Relaxed surfaces of MgS (F-43m)

Miller indices refer to the conventional cell with roughly a = 5.7 Å. A slab's termination, or an adsorbate's site, needn't be the most stable one. Unless it was free, the lattice is the bulk crystal's, which may come from another functional.

A (110) slab (7 Mg and 7 S atoms), relaxed in r2SCAN+rVV10:
14
Lattice="3.9929 0 0 0 5.6468 0 0 0 26.2987" pbc="T T F"
S 1.996 1.432 7.065
Mg 0 0.259 7.495
Mg 1.996 2.764 9.082
S 0 4.177 9.17
S 1.996 1.368 11.131
Mg 0 5.595 11.173
Mg 1.996 2.757 13.149
S 0 4.172 13.149
Mg 0 5.595 15.126
S 1.996 1.368 15.167
S 0 4.177 17.129
Mg 1.996 2.764 17.216
Mg 0 0.259 18.803
S 1.996 1.432 19.234

A (110) slab with S6 beyond the crystal's formula (12 Mg and 18 S atoms), relaxed in r2SCAN+rVV10:
30
Lattice="5.6468 0 0 0 7.9858 0 0 0 32.2881" pbc="T T F"
S 4.725 4.65 8.939
S 4.085 6.522 9.415
S 2.073 6.511 9.502
S 1.289 1.907 11.014
Mg 5.59 3.871 11.063
Mg 5.549 0.004 11.274
S 1.313 5.968 11.43
Mg 2.623 2.021 13.015
S 4.17 3.963 13.091
S 4.123 0.063 13.214
Mg 2.891 5.991 13.319
S 1.357 2.012 15.129
Mg 5.55 3.962 15.106
Mg 5.594 0.032 15.173
S 1.311 5.976 15.173
Mg 2.771 1.965 17.115
S 4.135 4.006 17.115
Mg 2.727 6.021 17.182
S 4.18 7.97 17.159
Mg 0.068 3.991 18.969
S 1.299 1.934 19.074
S 1.347 6.02 19.197
Mg 5.446 7.962 19.273
S 4.136 4.014 20.858
Mg 2.726 1.993 21.014
Mg 2.767 6.112 21.226
S 4.112 0.089 21.274
S 4.897 3.471 22.786
S 1.262 3.461 22.874
S 1.902 5.332 23.349

A (110) slab with S4 beyond the crystal's formula (12 Mg and 16 S atoms), relaxed in r2SCAN+rVV10:
28
Lattice="5.6468 0 0 0 7.9858 0 0 0 30.2916" pbc="T T F"
S 5.6 5.989 8.155
S 4.568 4.355 8.961
S 4.568 7.624 8.961
Mg 2.74 5.989 9.381
S 1.557 1.996 10.994
Mg 0.134 0.077 11.19
Mg 0.134 3.916 11.19
S 1.45 5.989 11.338
S 4.307 0.028 13.137
Mg 2.825 1.996 13.06
S 4.307 3.965 13.137
Mg 2.962 5.989 13.235
Mg 0.073 0.036 15.146
S 1.514 1.996 15.146
Mg 0.073 3.957 15.146
S 1.458 5.989 15.146
Mg 2.962 5.989 17.056
S 4.307 0.028 17.155
Mg 2.825 1.996 17.232
S 4.307 3.965 17.155
S 1.45 5.989 18.954
Mg 0.134 0.077 19.102
Mg 0.134 3.916 19.102
S 1.557 1.996 19.298
Mg 2.74 5.989 20.911
S 4.568 4.355 21.33
S 4.568 7.624 21.33
S 5.6 5.989 22.136

A (110) slab with S4 beyond the crystal's formula (12 Mg and 16 S atoms), relaxed in r2SCAN+rVV10:
28
Lattice="5.6468 0 0 0 7.9858 0 0 0 28.2952" pbc="T T F"
S 1.256 2.549 7.265
S 0.533 4.291 7.952
Mg 2.878 1.876 9.001
S 4.239 7.874 8.981
S 4.421 3.939 9.265
Mg 2.932 5.932 9.343
Mg 5.63 0.019 10.978
S 1.533 1.965 11.086
S 1.457 6.014 11.239
Mg 0.173 3.955 11.289
S 4.349 0.005 13.093
Mg 2.901 1.966 13.108
S 4.299 3.984 13.192
Mg 2.926 6.016 13.205
S 1.475 2.005 15.104
Mg 0.102 7.959 15.09
Mg 0.077 4.023 15.187
S 1.526 5.984 15.202
Mg 2.996 2.034 17.006
S 4.281 7.961 17.057
S 4.357 4.024 17.21
Mg 2.807 5.97 17.317
Mg 0.108 0.058 18.952
S 1.598 2.05 19.03
Mg 0.055 4.113 19.294
S 1.416 6.102 19.314
S 3.356 1.698 20.343
S 4.08 3.44 21.03
